Computed properties of Sr2As2O2Te3 (C2/m)

Sr2As2O2Te3 was modelled from Sr2Bi2O2Te3 (C2/m; itself a constructed crystal) by replacing Bi by As.

How was it computed?
r2SCAN: meta-GGA DFT, gave the structure
HSE06: hybrid DFT, relaxed for itself
PBEsol: plane-wave DFT, relaxed for itself

Computing times, on virtual CPUs of a shared AMD EPYC server
Method | k-points | One run
r2SCAN | 6×6×6 | 1.8 min on 1 CPU
PBEsol | 6×6×6 | 88 s on 1 CPU
r2SCAN+D4 | 6×6×6 | 56 s on 1 CPU
HSE06 | 4×4×4 | 64 s on 2 CPUs
HISS | 4×4×4 | 64 s on 2 CPUs
One run is the wall time to compute the 9-atom cell from scratch, at fixed geometry with those k-points, plus any analysis of its bands, orbitals and charges, which differs between methods. Semilocal runs correct the energies, forces and stresses of HSE06 and HISS for a coarse k-mesh, and a single run's time leaves them out.

Spin-orbit coupling is left out of the properties listed below, though the crystal holds Te. The HSE06 k-mesh is coarse, which can put its gap about 0.05 eV off.

Where are the atoms?
data_Sr2As2O2Te3
_symmetry_space_group_name_H-M 'C2/m'
_symmetry_Int_Tables_number 12
_cell_length_a 13.943
_cell_length_b 4.118
_cell_length_c 9.622
_cell_angle_alpha 90
_cell_angle_beta 123.01
_cell_angle_gamma 90
loop_
_atom_site_label
_atom_site_fract_x
_atom_site_fract_y
_atom_site_fract_z
O1 0.3147 0 0.6515
Sr1 0.1087 0 0.4041
Te1 0 0 0
Te2 0.3569 0 0.2734
As1 0.6834 0 0.1624

Sr has 3 O at 2.51 to 2.54 and 1 Te at 3.32 Å.

What does the calculation predict?
Property | r2SCAN | HSE06 | PBEsol
Band gap (eV) | 0.57 | 0.77 | 0.45
Formation energy (eV/atom) | −1.430 | −1.340 | −1.324
Volume per atom (Å³) | 25.74 | 25.68 | 24.34
Bulk modulus (GPa) | n/a | 27 | 36
Harmonic-mean electron mass (m_e) | 0.321 | n/a | 0.313
Harmonic-mean hole mass (m_e) | 0.23 | n/a | 0.23

In r2SCAN the gap is indirect; the valence edge is mainly Te p.

What is known of its stability?
At 0 K, r2SCAN finds it unstable, with imaginary vibration at the zone centre (down to 62i cm⁻¹), though PBEsol finds no imaginary vibration at the zone centre.